Relaxed structures: CdBr2 on WS2

In the stack, the two sheets are strained by up to about 3% to share a cell.

The stack (Br24Cd12S38W19), relaxed in r2SCAN+rVV10:
93
Lattice="13.8167 0 0 6.9084 11.9657 0 0 0 23.7879" pbc="T T F"
S 11.999 0.211 6.996
S 6.545 0.84 6.999
S 1.092 1.469 6.997
S 9.453 2.1 6.998
S 4 2.729 6.999
S 12.362 3.359 6.997
S 6.908 3.989 7
S 15.272 4.618 6.999
S 9.817 5.248 6.999
S 4.364 5.878 6.999
S 12.726 6.508 7
S 7.272 7.136 6.999
S 15.635 7.767 7
S 10.181 8.397 6.999
S 18.543 9.026 6.997
S 13.09 9.657 7
S 7.636 10.285 6.997
S 15.998 10.916 6.998
S 10.545 11.546 6.999
W 0 0 8.559
W 8.363 0.631 8.563
W 2.909 1.259 8.563
W 11.272 1.89 8.56
W 5.818 2.519 8.565
W 14.181 3.148 8.562
W 8.727 3.779 8.564
W 3.273 4.408 8.565
W 11.635 5.038 8.564
W 6.181 5.668 8.565
W 14.544 6.298 8.565
W 9.09 6.927 8.565
W 17.453 7.557 8.564
W 11.999 8.187 8.566
W 6.544 8.817 8.561
W 14.908 9.447 8.564
W 9.453 10.076 8.563
W 17.816 10.707 8.56
W 12.362 11.336 8.565
S 12 0.211 10.119
S 6.547 0.84 10.13
S 1.09 1.466 10.124
S 9.457 2.1 10.125
S 3.999 2.727 10.13
S 12.364 3.355 10.125
S 6.909 3.989 10.133
S 15.271 4.617 10.13
S 9.818 5.248 10.13
S 4.362 5.879 10.13
S 12.726 6.507 10.132
S 7.27 7.139 10.129
S 15.636 7.768 10.13
S 10.18 8.397 10.131
S 18.544 9.03 10.124
S 13.09 9.658 10.132
S 7.632 10.286 10.123
S 16 10.918 10.126
S 10.542 11.546 10.129
Br 4.918 0.17 13.632
Br 11.823 0.17 13.641
Br 1.463 2.167 13.637
Br 8.367 2.164 13.634
Br 4.916 4.159 13.631
Br 11.822 4.162 13.635
Br 8.371 6.153 13.632
Br 15.278 6.153 13.632
Br 4.917 8.144 13.636
Br 11.825 8.147 13.631
Br 8.374 10.141 13.637
Br 15.276 10.138 13.634
Cd 0.31 0.17 15.212
Cd 7.217 0.17 15.211
Cd 3.764 2.164 15.211
Cd 10.671 2.165 15.212
Cd 7.217 4.158 15.21
Cd 14.126 4.159 15.211
Cd 3.763 6.152 15.21
Cd 10.672 6.153 15.21
Cd 7.218 8.146 15.211
Cd 14.126 8.147 15.21
Cd 10.672 10.141 15.21
Cd 17.58 10.141 15.212
Br 2.613 0.17 16.787
Br 9.521 0.17 16.787
Br 6.067 2.165 16.787
Br 12.975 2.165 16.787
Br 2.613 4.159 16.787
Br 9.521 4.158 16.787
Br 6.067 6.153 16.787
Br 12.976 6.153 16.787
Br 9.521 8.147 16.787
Br 16.43 8.147 16.787
Br 6.067 10.141 16.787
Br 12.975 10.142 16.787
